Relaxed structures: Fm-3m Pt(111) on P63/mmc Tc(0001)

1 cell of Pt(111) on 1 of Tc(0001), with [01-1] along [11-20]; the film is strained by −1.8% and −1.8% in the plane and +2.6% along its normal. The learned potential PET-MAD placed the film on the substrate, for up to three pairs of terminations. DFT then relaxed up to 6 Å on each side of the interface, with the rest of the substrate held and the rest of the film rigid, and the same atoms of each slab alone.

The interface (Pt6Tc6), relaxed in r2SCAN+rVV10:
12
Lattice="2.7333 0 0 -1.3667 2.3671 0 0 0 38.4" pbc="T T F"
Tc 0.005 1.581 6.864
Tc 1.372 0.795 8.961
Tc 0.001 1.576 11.169
Tc 1.374 0.786 13.284
Tc -0.013 1.588 15.576
Tc 1.365 0.794 17.667
Pt -0.01 1.587 19.862
Pt 0.001 0.006 22.219
Pt 1.356 0.804 24.556
Pt -0.073 1.631 26.873
Pt 2.662 0.052 29.185
Pt 1.292 0.842 31.537

The slab of P63/mmc Tc(0001) alone (Tc6), relaxed in r2SCAN+rVV10:
6
Lattice="2.7333 0 0 -1.3667 2.3671 0 0 0 24" pbc="T T F"
Tc 0.005 1.581 6.618
Tc 1.372 0.795 8.715
Tc 0.001 1.576 10.923
Tc 1.381 0.78 13.038
Tc 0.006 1.573 15.351
Tc 1.379 0.78 17.381

The strained slab of Fm-3m Pt(111) alone (Pt6), relaxed in r2SCAN+rVV10:
6
Lattice="2.7333 0 0 -1.3667 2.3671 0 0 0 25.6" pbc="T T F"
Pt -0.348 1.341 6.989
Pt 1.182 2.217 9.336
Pt 1.335 0.76 11.658
Pt 0.047 1.599 13.964
Pt 0.048 0.02 16.276
Pt 1.411 0.81 18.628
